Relaxed structures from a DFT study of an adlayer of N(CH3)2 on Si-terminated CoSi2(111)

They can include metastable forms and reference structures, such as a clean host or a free molecule. Learned potentials proposed many of the starting structures, and made any amorphous part.

A slab (C2Co36H6NSi72), relaxed in rev-vdW-DF2 with the first 54 atoms held:
117
Lattice="11.3475 0 0 -5.6737 9.8272 0 0 0 30" pbc="T T F"
Si 0 2.184 6
Si 3.783 2.184 6
Si 7.565 2.184 6
Si -1.891 5.46 6
Si 1.891 5.46 6
Si 5.674 5.46 6
Si -3.782 8.735 6
Si 0 8.735 6
Si 3.783 8.735 6
Co 1.891 1.092 6.772
Co 5.674 1.092 6.772
Co 9.456 1.092 6.772
Co 0 4.368 6.772
Co 3.783 4.368 6.772
Co 7.565 4.368 6.772
Co -1.891 7.643 6.772
Co 1.891 7.643 6.772
Co 5.674 7.643 6.772
Si 0 0 7.544
Si 3.783 0 7.544
Si 7.565 0 7.544
Si -1.891 3.276 7.544
Si 1.891 3.276 7.544
Si 5.674 3.276 7.544
Si -3.783 6.552 7.544
Si 0 6.552 7.544
Si 3.783 6.552 7.544
Si 1.891 1.092 9.088
Si 5.674 1.092 9.088
Si 9.456 1.092 9.088
Si 0 4.368 9.088
Si 3.783 4.368 9.088
Si 7.565 4.368 9.088
Si -1.891 7.643 9.088
Si 1.891 7.643 9.088
Si 5.674 7.643 9.088
Co 0 0 9.861
Co 3.783 0 9.861
Co 7.565 0 9.861
Co -1.891 3.276 9.861
Co 1.891 3.276 9.861
Co 5.674 3.276 9.861
Co -3.783 6.552 9.861
Co 0 6.552 9.861
Co 3.783 6.552 9.861
Si 0 2.184 10.633
Si 3.783 2.184 10.633
Si 7.565 2.184 10.633
Si -1.891 5.46 10.633
Si 1.891 5.46 10.633
Si 5.674 5.46 10.633
Si -3.782 8.735 10.633
Si 0 8.735 10.633
Si 3.783 8.735 10.633
Si -1.863 3.259 12.188
Si 1.92 3.28 12.196
Si 5.701 3.257 12.186
Si -3.753 6.537 12.186
Si 0.035 6.537 12.194
Si 3.809 6.536 12.184
Si -1.845 9.8 12.194
Si 1.921 9.803 12.194
Si 5.684 9.799 12.196
Co 0.026 2.168 12.931
Co 3.809 2.165 12.923
Co 7.59 2.167 12.928
Co -1.864 5.445 12.928
Co 5.701 5.443 12.922
Co -3.754 8.721 12.923
Co 1.92 5.472 12.974
Co 0.048 8.707 12.966
Co 3.785 8.704 12.974
Si 1.913 1.079 13.69
Si 5.697 1.078 13.704
Si 9.475 1.076 13.703
Si 0.022 4.359 13.703
Si 3.808 4.358 13.698
Si 7.591 4.353 13.694
Si -1.868 7.63 13.704
Si 5.694 7.626 13.698
Si 1.911 7.632 13.826
Si 0.011 2.177 15.244
Si 3.805 2.181 15.231
Si 7.58 2.183 15.236
Si -1.883 5.446 15.236
Si 5.733 5.425 15.217
Si -3.77 8.716 15.231
Si 1.926 5.477 15.294
Si 0.047 8.707 15.287
Si 3.784 8.695 15.294
Co 1.913 1.079 15.989
Co 5.675 1.084 16.004
Co 9.47 1.073 16
Co 7.595 4.35 16.003
Co 0.022 4.363 16
Co 3.811 4.37 15.993
Co -1.885 7.645 16.005
Co 5.685 7.617 15.994
Co 1.904 7.634 16.281
Si 1.914 3.248 16.635
Si -5.638 9.82 16.636
Si 3.779 0.001 16.682
Si 7.549 0.083 16.677
Si -1.872 3.264 16.696
Si 5.686 3.271 16.685
Si -3.773 6.543 16.686
Si -0.081 6.522 16.678
Si 3.909 6.478 16.773
N 2.853 7.085 18.121
H 1.82 5.242 18.401
H 3.918 8.909 18.402
C 2.172 6.101 18.983
C 3.356 8.17 18.983
H 1.308 6.579 19.473
H 2.506 8.672 19.473
H 2.869 5.737 19.759
H 4.022 7.754 19.759

A slab (C2Co36H6NSi72), relaxed in rev-vdW-DF2 with the first 54 atoms held:
117
Lattice="11.3475 0 0 -5.6737 9.8272 0 0 0 30" pbc="T T F"
Si 0 2.184 6
Si 3.783 2.184 6
Si 7.565 2.184 6
Si -1.891 5.46 6
Si 1.891 5.46 6
Si 5.674 5.46 6
Si -3.782 8.735 6
Si 0 8.735 6
Si 3.783 8.735 6
Co 1.891 1.092 6.772
Co 5.674 1.092 6.772
Co 9.456 1.092 6.772
Co 0 4.368 6.772
Co 3.783 4.368 6.772
Co 7.565 4.368 6.772
Co -1.891 7.643 6.772
Co 1.891 7.643 6.772
Co 5.674 7.643 6.772
Si 0 0 7.544
Si 3.783 0 7.544
Si 7.565 0 7.544
Si -1.891 3.276 7.544
Si 1.891 3.276 7.544
Si 5.674 3.276 7.544
Si -3.783 6.552 7.544
Si 0 6.552 7.544
Si 3.783 6.552 7.544
Si 1.891 1.092 9.088
Si 5.674 1.092 9.088
Si 9.456 1.092 9.088
Si 0 4.368 9.088
Si 3.783 4.368 9.088
Si 7.565 4.368 9.088
Si -1.891 7.643 9.088
Si 1.891 7.643 9.088
Si 5.674 7.643 9.088
Co 0 0 9.861
Co 3.783 0 9.861
Co 7.565 0 9.861
Co -1.891 3.276 9.861
Co 1.891 3.276 9.861
Co 5.674 3.276 9.861
Co -3.783 6.552 9.861
Co 0 6.552 9.861
Co 3.783 6.552 9.861
Si 0 2.184 10.633
Si 3.783 2.184 10.633
Si 7.565 2.184 10.633
Si -1.891 5.46 10.633
Si 1.891 5.46 10.633
Si 5.674 5.46 10.633
Si -3.782 8.735 10.633
Si 0 8.735 10.633
Si 3.783 8.735 10.633
Si 5.686 3.249 12.194
Si -1.844 3.252 12.196
Si 1.918 3.253 12.194
Si 0.032 6.536 12.187
Si 3.814 6.534 12.187
Si -3.75 6.557 12.195
Si -5.641 9.815 12.186
Si -1.865 9.813 12.193
Si 1.923 9.812 12.186
Co 7.591 2.17 12.922
Co -1.86 5.447 12.93
Co 1.92 5.444 12.929
Co 5.703 5.442 12.922
Co 0.029 8.723 12.927
Co 3.811 8.719 12.925
Co 0.047 2.156 12.974
Co 3.786 2.156 12.965
Co -3.757 8.75 12.972
Si 5.695 1.08 13.704
Si 9.479 1.076 13.697
Si 0.027 4.354 13.706
Si 3.805 4.355 13.704
Si 7.588 4.356 13.688
Si -1.868 7.636 13.703
Si 1.91 7.63 13.695
Si 5.695 7.633 13.697
Si 1.914 1.083 13.824
Si 7.593 2.166 15.23
Si -1.859 5.455 15.242
Si 1.919 5.46 15.238
Si 5.694 5.459 15.229
Si 0.033 8.724 15.235
Si 3.762 8.702 15.22
Si 0.036 2.146 15.294
Si 3.778 2.159 15.287
Si -3.778 8.753 15.293
Co 5.706 1.095 16.004
Co 9.481 1.066 15.993
Co 0.023 4.351 16.004
Co 3.822 4.363 16.004
Co 7.581 4.356 15.985
Co -1.876 7.641 15.998
Co 1.897 7.626 16.004
Co 5.682 7.647 15.992
Co 1.916 1.088 16.273
Si 9.449 3.271 16.637
Si 7.571 6.525 16.633
Si 5.705 3.278 16.679
Si 1.938 3.361 16.675
Si 0.007 6.541 16.698
Si 3.799 6.548 16.684
Si -1.782 9.801 16.673
Si 1.91 9.818 16.686
Si 5.581 9.754 16.77
N 0.959 0.538 18.118
H -0.117 2.355 18.399
H -3.666 8.531 18.4
C 0.453 1.622 18.98
C -4.023 9.389 18.98
H 2.513 0.047 19.465
H 1.302 2.132 19.463
H -0.206 1.204 19.761
H -4.713 9.023 19.76

A slab (C2Co36H6NSi72), relaxed in rev-vdW-DF2 with the first 54 atoms held:
117
Lattice="11.3475 0 0 -5.6737 9.8272 0 0 0 30" pbc="T T F"
Si 0 2.184 6
Si 3.783 2.184 6
Si 7.565 2.184 6
Si -1.891 5.46 6
Si 1.891 5.46 6
Si 5.674 5.46 6
Si -3.782 8.735 6
Si 0 8.735 6
Si 3.783 8.735 6
Co 1.891 1.092 6.772
Co 5.674 1.092 6.772
Co 9.456 1.092 6.772
Co 0 4.368 6.772
Co 3.783 4.368 6.772
Co 7.565 4.368 6.772
Co -1.891 7.643 6.772
Co 1.891 7.643 6.772
Co 5.674 7.643 6.772
Si 0 0 7.544
Si 3.783 0 7.544
Si 7.565 0 7.544
Si -1.891 3.276 7.544
Si 1.891 3.276 7.544
Si 5.674 3.276 7.544
Si -3.783 6.552 7.544
Si 0 6.552 7.544
Si 3.783 6.552 7.544
Si 1.891 1.092 9.088
Si 5.674 1.092 9.088
Si 9.456 1.092 9.088
Si 0 4.368 9.088
Si 3.783 4.368 9.088
Si 7.565 4.368 9.088
Si -1.891 7.643 9.088
Si 1.891 7.643 9.088
Si 5.674 7.643 9.088
Co 0 0 9.861
Co 3.783 0 9.861
Co 7.565 0 9.861
Co -1.891 3.276 9.861
Co 1.891 3.276 9.861
Co 5.674 3.276 9.861
Co -3.783 6.552 9.861
Co 0 6.552 9.861
Co 3.783 6.552 9.861
Si 0 2.184 10.633
Si 3.783 2.184 10.633
Si 7.565 2.184 10.633
Si -1.891 5.46 10.633
Si 1.891 5.46 10.633
Si 5.674 5.46 10.633
Si -3.782 8.735 10.633
Si 0 8.735 10.633
Si 3.783 8.735 10.633
Si 9.469 3.248 12.194
Si 1.939 3.251 12.196
Si 5.701 3.253 12.194
Si -3.751 6.533 12.187
Si 3.815 6.535 12.187
Si 0.033 6.557 12.195
Si -5.642 9.812 12.186
Si -1.858 9.815 12.186
Si 1.918 9.812 12.193
Co 0.027 2.17 12.922
Co -1.861 5.442 12.922
Co 1.923 5.446 12.93
Co 5.703 5.443 12.929
Co -3.754 8.719 12.925
Co 3.812 8.722 12.927
Co 3.83 2.155 12.974
Co 7.569 2.155 12.964
Co 0.026 8.749 12.972
Si 1.915 1.075 13.697
Si 9.478 1.079 13.704
Si 0.023 4.355 13.688
Si 3.81 4.353 13.706
Si 7.588 4.354 13.704
Si -1.869 7.633 13.696
Si 1.914 7.635 13.702
Si 5.693 7.629 13.695
Si 5.697 1.082 13.824
Si 0.029 2.165 15.23
Si -1.87 5.458 15.229
Si 1.924 5.454 15.242
Si 5.703 5.459 15.238
Si -3.801 8.702 15.22
Si 3.817 8.723 15.235
Si 3.819 2.145 15.294
Si 7.562 2.159 15.287
Si 0.006 8.752 15.293
Co 1.917 1.065 15.994
Co 9.49 1.094 16.004
Co 0.017 4.355 15.985
Co 3.807 4.35 16.004
Co 7.605 4.362 16.004
Co -1.882 7.646 15.992
Co 1.907 7.639 15.998
Co 5.681 7.625 16.004
Co 5.7 1.087 16.271
Si 1.885 3.27 16.638
Si 0.007 6.524 16.633
Si -1.859 3.277 16.679
Si 5.722 3.36 16.674
Si -3.765 6.547 16.685
Si 3.791 6.54 16.698
Si -5.654 9.817 16.687
Si 2.002 9.8 16.672
Si -1.983 9.753 16.77
N 4.744 0.537 18.116
H 3.671 2.356 18.397
H 0.115 8.528 18.396
C 4.237 1.62 18.979
C -0.24 9.386 18.977
H 6.298 0.044 19.461
H 5.085 2.126 19.466
H 3.574 1.201 19.756
H -0.93 9.021 19.758

A slab (C2Co36H6NSi72), relaxed in rev-vdW-DF2 with the first 54 atoms held:
117
Lattice="11.3475 0 0 -5.6737 9.8272 0 0 0 30" pbc="T T F"
Si 0 2.184 6
Si 3.783 2.184 6
Si 7.565 2.184 6
Si -1.891 5.46 6
Si 1.891 5.46 6
Si 5.674 5.46 6
Si -3.782 8.735 6
Si 0 8.735 6
Si 3.783 8.735 6
Co 1.891 1.092 6.772
Co 5.674 1.092 6.772
Co 9.456 1.092 6.772
Co 0 4.368 6.772
Co 3.783 4.368 6.772
Co 7.565 4.368 6.772
Co -1.891 7.643 6.772
Co 1.891 7.643 6.772
Co 5.674 7.643 6.772
Si 0 0 7.544
Si 3.783 0 7.544
Si 7.565 0 7.544
Si -1.891 3.276 7.544
Si 1.891 3.276 7.544
Si 5.674 3.276 7.544
Si -3.783 6.552 7.544
Si 0 6.552 7.544
Si 3.783 6.552 7.544
Si 1.891 1.092 9.088
Si 5.674 1.092 9.088
Si 9.456 1.092 9.088
Si 0 4.368 9.088
Si 3.783 4.368 9.088
Si 7.565 4.368 9.088
Si -1.891 7.643 9.088
Si 1.891 7.643 9.088
Si 5.674 7.643 9.088
Co 0 0 9.861
Co 3.783 0 9.861
Co 7.565 0 9.861
Co -1.891 3.276 9.861
Co 1.891 3.276 9.861
Co 5.674 3.276 9.861
Co -3.783 6.552 9.861
Co 0 6.552 9.861
Co 3.783 6.552 9.861
Si 0 2.184 10.633
Si 3.783 2.184 10.633
Si 7.565 2.184 10.633
Si -1.891 5.46 10.633
Si 1.891 5.46 10.633
Si 5.674 5.46 10.633
Si -3.782 8.735 10.633
Si 0 8.735 10.633
Si 3.783 8.735 10.633
Si -1.863 3.257 12.186
Si 1.921 3.259 12.188
Si 5.703 3.28 12.195
Si -3.756 6.536 12.184
Si 0.03 6.537 12.186
Si 3.818 6.537 12.194
Si -5.643 9.803 12.194
Si -1.88 9.8 12.195
Si 1.939 9.8 12.194
Co 0.026 2.167 12.928
Co 3.809 2.169 12.931
Co 7.592 2.165 12.923
Co -1.863 5.443 12.922
Co 1.919 5.445 12.928
Co 0.03 8.721 12.923
Co 5.703 5.472 12.974
Co -3.779 8.704 12.974
Co 3.832 8.707 12.966
Si 1.91 1.077 13.703
Si 5.697 1.079 13.691
Si 9.48 1.078 13.704
Si 0.027 4.352 13.694
Si 3.806 4.359 13.703
Si 7.591 4.358 13.697
Si -1.87 7.626 13.697
Si 1.915 7.63 13.704
Si 5.694 7.632 13.826
Si 0.016 2.183 15.236
Si 3.794 2.177 15.244
Si 7.588 2.181 15.231
Si -1.831 5.425 15.217
Si 1.9 5.446 15.236
Si 0.015 8.717 15.231
Si 5.71 5.477 15.294
Si -3.78 8.695 15.294
Si 3.831 8.708 15.288
Co 1.907 1.073 16
Co 5.697 1.079 15.989
Co 9.459 1.084 16.005
Co 0.031 4.35 16.003
Co 3.807 4.364 16
Co 7.595 4.37 15.993
Co -1.878 7.617 15.993
Co 1.899 7.645 16.005
Co 5.688 7.635 16.28
Si 5.699 3.248 16.635
Si -1.854 9.82 16.635
Si 7.562 0.002 16.682
Si -0.014 0.083 16.678
Si -1.878 3.271 16.685
Si 1.912 3.264 16.697
Si 0.011 6.543 16.685
Si 3.703 6.523 16.678
Si -3.655 6.478 16.77
N 6.641 7.086 18.121
H 5.598 5.248 18.402
H -3.635 8.906 18.402
C 5.959 6.104 18.984
C -4.197 8.168 18.983
H 5.1 6.586 19.479
H 6.304 8.671 19.478
H 6.656 5.735 19.755
H -3.529 7.747 19.756

A slab (C4Co36H12N2Si72), relaxed in rev-vdW-DF2 with the first 54 atoms held:
126
Lattice="11.3475 0 0 -5.6737 9.8272 0 0 0 30" pbc="T T F"
Si 0 2.184 6
Si 3.783 2.184 6
Si 7.565 2.184 6
Si -1.891 5.46 6
Si 1.891 5.46 6
Si 5.674 5.46 6
Si -3.782 8.735 6
Si 0 8.735 6
Si 3.783 8.735 6
Co 1.891 1.092 6.772
Co 5.674 1.092 6.772
Co 9.456 1.092 6.772
Co 0 4.368 6.772
Co 3.783 4.368 6.772
Co 7.565 4.368 6.772
Co -1.891 7.643 6.772
Co 1.891 7.643 6.772
Co 5.674 7.643 6.772
Si 0 0 7.544
Si 3.783 0 7.544
Si 7.565 0 7.544
Si -1.891 3.276 7.544
Si 1.891 3.276 7.544
Si 5.674 3.276 7.544
Si -3.783 6.552 7.544
Si 0 6.552 7.544
Si 3.783 6.552 7.544
Si 1.891 1.092 9.088
Si 5.674 1.092 9.088
Si 9.456 1.092 9.088
Si 0 4.368 9.088
Si 3.783 4.368 9.088
Si 7.565 4.368 9.088
Si -1.891 7.643 9.088
Si 1.891 7.643 9.088
Si 5.674 7.643 9.088
Co 0 0 9.861
Co 3.783 0 9.861
Co 7.565 0 9.861
Co -1.891 3.276 9.861
Co 1.891 3.276 9.861
Co 5.674 3.276 9.861
Co -3.783 6.552 9.861
Co 0 6.552 9.861
Co 3.783 6.552 9.861
Si 0 2.184 10.633
Si 3.783 2.184 10.633
Si 7.565 2.184 10.633
Si -1.891 5.46 10.633
Si 1.891 5.46 10.633
Si 5.674 5.46 10.633
Si -3.782 8.735 10.633
Si 0 8.735 10.633
Si 3.783 8.735 10.633
Si 5.678 3.248 12.185
Si -1.85 3.257 12.19
Si 1.911 3.279 12.196
Si 0.031 6.542 12.187
Si 3.802 6.538 12.179
Si -3.757 6.563 12.186
Si -1.852 9.806 12.194
Si 1.916 9.808 12.186
Si 5.679 9.809 12.189
Co 7.586 2.172 12.913
Co 5.697 5.442 12.904
Co -1.866 5.452 12.919
Co 0.041 2.16 12.966
Co 3.778 2.156 12.951
Co 1.915 5.473 12.963
Co 0.044 8.712 12.959
Co 3.779 8.706 12.965
Co -3.761 8.757 12.955
Si 5.691 1.082 13.693
Si 9.471 1.077 13.688
Si 0.022 4.363 13.698
Si 3.8 4.361 13.691
Si 7.585 4.356 13.669
Si -1.875 7.638 13.697
Si 5.689 7.63 13.677
Si 1.908 1.086 13.806
Si 1.901 7.63 13.8
Si 7.583 2.184 15.21
Si 5.723 5.438 15.188
Si -1.882 5.458 15.22
Si 0.018 2.159 15.278
Si 3.778 2.17 15.262
Si 1.925 5.495 15.274
Si 0.057 8.71 15.272
Si 3.737 8.677 15.269
Si -3.79 8.751 15.265
Co 5.688 1.106 15.989
Co 9.47 1.063 15.977
Co 0.019 4.365 15.994
Co 3.818 4.38 15.987
Co 7.584 4.354 15.973
Co 5.672 7.632 15.961
Co -1.896 7.658 15.992
Co 1.915 1.092 16.246
Co 1.894 7.631 16.271
Si 1.938 3.338 16.612
Si 9.447 3.273 16.642
Si 7.56 6.526 16.624
Si 7.55 0.089 16.671
Si 5.695 3.287 16.671
Si -0.095 6.528 16.678
Si -1.798 9.818 16.656
Si 5.607 9.762 16.695
Si 3.917 6.489 16.768
N 0.942 0.526 18.088
N 2.85 7.092 18.119
H -0.117 2.354 18.358
H 1.818 5.253 18.403
H -3.69 8.517 18.371
H 3.889 8.93 18.392
C 0.434 1.61 18.944
C 2.174 6.112 18.984
C 3.35 8.176 18.98
C -4.052 9.374 18.951
H 2.48 0.028 19.448
H 1.28 2.107 19.448
H 1.309 6.589 19.474
H 2.502 8.67 19.483
H -0.244 1.196 19.713
H 4.032 7.765 19.745
H -4.75 9.005 19.724
H 2.872 5.748 19.759

A slab (C4Co36H12N2Si72), relaxed in rev-vdW-DF2 with the first 54 atoms held:
126
Lattice="11.3475 0 0 -5.6737 9.8272 0 0 0 30" pbc="T T F"
Si 0 2.184 6
Si 3.783 2.184 6
Si 7.565 2.184 6
Si -1.891 5.46 6
Si 1.891 5.46 6
Si 5.674 5.46 6
Si -3.782 8.735 6
Si 0 8.735 6
Si 3.783 8.735 6
Co 1.891 1.092 6.772
Co 5.674 1.092 6.772
Co 9.456 1.092 6.772
Co 0 4.368 6.772
Co 3.783 4.368 6.772
Co 7.565 4.368 6.772
Co -1.891 7.643 6.772
Co 1.891 7.643 6.772
Co 5.674 7.643 6.772
Si 0 0 7.544
Si 3.783 0 7.544
Si 7.565 0 7.544
Si -1.891 3.276 7.544
Si 1.891 3.276 7.544
Si 5.674 3.276 7.544
Si -3.783 6.552 7.544
Si 0 6.552 7.544
Si 3.783 6.552 7.544
Si 1.891 1.092 9.088
Si 5.674 1.092 9.088
Si 9.456 1.092 9.088
Si 0 4.368 9.088
Si 3.783 4.368 9.088
Si 7.565 4.368 9.088
Si -1.891 7.643 9.088
Si 1.891 7.643 9.088
Si 5.674 7.643 9.088
Co 0 0 9.861
Co 3.783 0 9.861
Co 7.565 0 9.861
Co -1.891 3.276 9.861
Co 1.891 3.276 9.861
Co 5.674 3.276 9.861
Co -3.783 6.552 9.861
Co 0 6.552 9.861
Co 3.783 6.552 9.861
Si 0 2.184 10.633
Si 3.783 2.184 10.633
Si 7.565 2.184 10.633
Si -1.891 5.46 10.633
Si 1.891 5.46 10.633
Si 5.674 5.46 10.633
Si -3.782 8.735 10.633
Si 0 8.735 10.633
Si 3.783 8.735 10.633
Si 9.458 3.25 12.186
Si 1.932 3.253 12.189
Si 5.697 3.277 12.194
Si -3.761 6.539 12.18
Si 3.81 6.538 12.185
Si 0.024 6.563 12.186
Si -5.648 9.81 12.185
Si -1.881 9.807 12.194
Si 1.93 9.805 12.188
Co 0.022 2.172 12.914
Co -1.867 5.446 12.914
Co 1.913 5.447 12.915
Co 3.825 2.159 12.959
Co 7.561 2.154 12.958
Co 5.697 5.472 12.961
Co -3.782 8.709 12.961
Co 3.829 8.708 12.953
Co 0.024 8.754 12.959
Si 1.905 1.078 13.693
Si 9.473 1.079 13.687
Si 0.023 4.355 13.676
Si 3.802 4.363 13.694
Si 7.583 4.358 13.69
Si -1.874 7.633 13.69
Si 1.911 7.636 13.687
Si 5.688 1.084 13.809
Si 5.695 7.631 13.795
Si 0.002 2.181 15.213
Si -1.846 5.434 15.201
Si 1.895 5.46 15.213
Si 3.81 2.168 15.272
Si 7.561 2.16 15.27
Si 5.695 5.495 15.272
Si -3.804 8.699 15.272
Si 3.862 8.69 15.256
Si 0.018 8.751 15.27
Co 1.889 1.091 15.988
Co 9.445 1.077 15.979
Co 0.027 4.352 15.982
Co 3.782 4.37 15.988
Co 7.581 4.371 15.981
Co -1.886 7.627 15.982
Co 1.898 7.662 15.98
Co 5.678 1.09 16.257
Co 5.693 7.631 16.265
Si -1.865 3.279 16.627
Si 5.663 3.34 16.613
Si 0.01 6.528 16.628
Si -1.953 9.804 16.613
Si -0.029 0.087 16.668
Si 1.891 3.276 16.685
Si 3.692 6.533 16.669
Si -3.65 6.475 16.772
Si 2 9.765 16.754
N 6.616 0.549 18.102
N 6.629 7.09 18.116
H 7.69 2.368 18.382
H 5.592 5.251 18.4
H -0.102 8.541 18.383
H -3.652 8.913 18.4
C 7.121 1.634 18.962
C 5.943 6.113 18.977
C -4.22 8.175 18.977
C 0.253 9.4 18.963
H 5.063 0.058 19.448
H 6.27 2.143 19.446
H 5.076 6.594 19.459
H 6.275 8.682 19.459
H 7.779 1.217 19.745
H 0.943 9.035 19.744
H 6.634 5.753 19.762
H -3.562 7.759 19.762

A slab (C4Co36H12N2Si72), relaxed in rev-vdW-DF2 with the first 54 atoms held:
126
Lattice="11.3475 0 0 -5.6737 9.8272 0 0 0 30" pbc="T T F"
Si 0 2.184 6
Si 3.783 2.184 6
Si 7.565 2.184 6
Si -1.891 5.46 6
Si 1.891 5.46 6
Si 5.674 5.46 6
Si -3.782 8.735 6
Si 0 8.735 6
Si 3.783 8.735 6
Co 1.891 1.092 6.772
Co 5.674 1.092 6.772
Co 9.456 1.092 6.772
Co 0 4.368 6.772
Co 3.783 4.368 6.772
Co 7.565 4.368 6.772
Co -1.891 7.643 6.772
Co 1.891 7.643 6.772
Co 5.674 7.643 6.772
Si 0 0 7.544
Si 3.783 0 7.544
Si 7.565 0 7.544
Si -1.891 3.276 7.544
Si 1.891 3.276 7.544
Si 5.674 3.276 7.544
Si -3.783 6.552 7.544
Si 0 6.552 7.544
Si 3.783 6.552 7.544
Si 1.891 1.092 9.088
Si 5.674 1.092 9.088
Si 9.456 1.092 9.088
Si 0 4.368 9.088
Si 3.783 4.368 9.088
Si 7.565 4.368 9.088
Si -1.891 7.643 9.088
Si 1.891 7.643 9.088
Si 5.674 7.643 9.088
Co 0 0 9.861
Co 3.783 0 9.861
Co 7.565 0 9.861
Co -1.891 3.276 9.861
Co 1.891 3.276 9.861
Co 5.674 3.276 9.861
Co -3.783 6.552 9.861
Co 0 6.552 9.861
Co 3.783 6.552 9.861
Si 0 2.184 10.633
Si 3.783 2.184 10.633
Si 7.565 2.184 10.633
Si -1.891 5.46 10.633
Si 1.891 5.46 10.633
Si 5.674 5.46 10.633
Si -3.782 8.735 10.633
Si 0 8.735 10.633
Si 3.783 8.735 10.633
Si 1.928 3.275 12.195
Si 5.698 3.253 12.186
Si 9.462 3.252 12.189
Si -3.756 6.542 12.179
Si 3.801 6.54 12.178
Si 0.031 6.564 12.197
Si -1.842 9.808 12.196
Si 1.914 9.808 12.186
Si 5.682 9.806 12.188
Co 0.022 2.173 12.918
Co 3.824 2.16 12.945
Co -1.869 5.449 12.921
Co 5.699 5.446 12.909
Co -3.754 8.726 12.916
Co 7.564 2.154 12.964
Co 1.914 5.474 12.961
Co 0.045 8.739 13.005
Co 3.785 8.707 12.958
Si 1.912 1.082 13.677
Si 9.469 1.074 13.69
Si 0.017 4.362 13.681
Si 3.807 4.361 13.68
Si 7.584 4.353 13.687
Si -1.871 7.635 13.695
Si 5.694 7.628 13.675
Si 5.687 1.084 13.813
Si 1.911 7.641 13.814
Si -0.004 2.176 15.217
Si 5.728 5.445 15.191
Si -1.895 5.458 15.223
Si -3.782 8.721 15.212
Si 3.82 2.172 15.253
Si 7.561 2.168 15.275
Si 1.918 5.489 15.27
Si 3.821 8.688 15.259
Si 0.065 8.752 15.328
Co 1.89 1.099 15.972
Co 9.457 1.071 15.983
Co 0.018 4.365 15.976
Co 3.789 4.374 15.968
Co 7.588 4.353 15.994
Co 5.698 7.615 15.973
Co -1.875 7.658 15.993
Co 5.657 1.119 16.25
Co 1.92 7.655 16.243
Si -1.854 3.276 16.645
Si 1.893 3.264 16.618
Si -0.063 6.511 16.619
Si -5.648 9.826 16.627
Si -1.988 9.816 16.64
Si 7.626 0.028 16.744
Si 5.649 3.38 16.657
Si -3.769 6.549 16.684
Si 3.899 6.481 16.719
N 6.598 0.615 18.128
N 2.901 7.085 18.11
H 7.68 2.427 18.41
H 1.819 5.272 18.378
H -0.11 8.603 18.407
H 3.993 8.896 18.387
C 7.096 1.701 18.986
C 2.214 6.105 18.968
C 3.503 8.112 18.978
C 0.175 9.498 18.971
H 4.936 0.159 19.352
H 6.245 2.223 19.456
H 1.377 6.593 19.494
H 4.262 7.654 19.638
H 2.726 8.568 19.611
H 2.918 5.701 19.718
H 7.739 1.285 19.782
H 0.787 9.195 19.84

A slab (C4Co36H12N2Si72), relaxed in rev-vdW-DF2 with the first 54 atoms held:
126
Lattice="11.3475 0 0 -5.6737 9.8272 0 0 0 30" pbc="T T F"
Si 0 2.184 6
Si 3.783 2.184 6
Si 7.565 2.184 6
Si -1.891 5.46 6
Si 1.891 5.46 6
Si 5.674 5.46 6
Si -3.782 8.735 6
Si 0 8.735 6
Si 3.783 8.735 6
Co 1.891 1.092 6.772
Co 5.674 1.092 6.772
Co 9.456 1.092 6.772
Co 0 4.368 6.772
Co 3.783 4.368 6.772
Co 7.565 4.368 6.772
Co -1.891 7.643 6.772
Co 1.891 7.643 6.772
Co 5.674 7.643 6.772
Si 0 0 7.544
Si 3.783 0 7.544
Si 7.565 0 7.544
Si -1.891 3.276 7.544
Si 1.891 3.276 7.544
Si 5.674 3.276 7.544
Si -3.783 6.552 7.544
Si 0 6.552 7.544
Si 3.783 6.552 7.544
Si 1.891 1.092 9.088
Si 5.674 1.092 9.088
Si 9.456 1.092 9.088
Si 0 4.368 9.088
Si 3.783 4.368 9.088
Si 7.565 4.368 9.088
Si -1.891 7.643 9.088
Si 1.891 7.643 9.088
Si 5.674 7.643 9.088
Co 0 0 9.861
Co 3.783 0 9.861
Co 7.565 0 9.861
Co -1.891 3.276 9.861
Co 1.891 3.276 9.861
Co 5.674 3.276 9.861
Co -3.783 6.552 9.861
Co 0 6.552 9.861
Co 3.783 6.552 9.861
Si 0 2.184 10.633
Si 3.783 2.184 10.633
Si 7.565 2.184 10.633
Si -1.891 5.46 10.633
Si 1.891 5.46 10.633
Si 5.674 5.46 10.633
Si -3.782 8.735 10.633
Si 0 8.735 10.633
Si 3.783 8.735 10.633
Si -1.871 3.254 12.186
Si 1.899 3.251 12.188
Si 5.715 3.276 12.198
Si -3.759 6.539 12.181
Si 0.028 6.539 12.177
Si 3.818 6.563 12.196
Si -5.652 9.808 12.192
Si -1.884 9.804 12.189
Si 1.936 9.808 12.188
Co 3.804 2.172 12.916
Co -1.864 5.445 12.912
Co 1.919 5.446 12.911
Co 0.025 8.722 12.911
Co -0.002 2.157 12.955
Co 7.608 2.157 12.957
Co 5.702 5.475 12.969
Co -3.782 8.708 12.963
Co 3.825 8.741 13.003
Si 1.904 1.077 13.693
Si 5.695 1.077 13.674
Si 0.024 4.356 13.686
Si 3.802 4.361 13.681
Si 7.592 4.358 13.691
Si -1.878 7.627 13.681
Si 1.909 7.633 13.685
Si 9.475 1.084 13.813
Si 5.688 7.64 13.819
Si 3.795 2.174 15.217
Si -1.829 5.439 15.198
Si 1.896 5.459 15.209
Si -0.033 8.698 15.198
Si -0.013 2.181 15.266
Si 7.598 2.157 15.267
Si 5.712 5.486 15.283
Si -3.775 8.701 15.277
Si 3.804 8.739 15.319
Co 1.914 1.09 15.987
Co 5.692 1.069 15.965
Co 0.046 4.362 15.993
Co 3.796 4.362 15.974
Co 7.592 4.361 15.981
Co -1.9 7.612 15.984
Co 1.884 7.657 15.978
Co 9.457 1.101 16.257
Co 5.677 7.648 16.266
Si 0.069 0.072 16.649
Si 5.67 3.254 16.579
Si 3.695 6.51 16.628
Si -1.857 9.823 16.63
Si 1.922 3.276 16.684
Si -1.846 3.37 16.671
Si 0.006 6.55 16.674
Si 1.776 9.76 16.743
Si -3.666 6.466 16.761
N 8.476 0.547 18.108
N 6.628 7.069 18.118
H 7.404 2.366 18.374
H 5.571 5.238 18.375
H 3.863 8.554 18.386
H -3.623 8.871 18.409
C 7.96 1.628 18.963
C 5.943 6.081 18.968
C -4.174 8.124 18.99
C 3.489 9.401 18.973
H 10.011 0.07 19.474
H 8.803 2.136 19.461
H 5.087 6.558 19.476
H 6.351 8.623 19.527
H 7.287 1.21 19.732
H 6.639 5.697 19.735
H -3.486 7.68 19.732
H 2.793 9.021 19.741
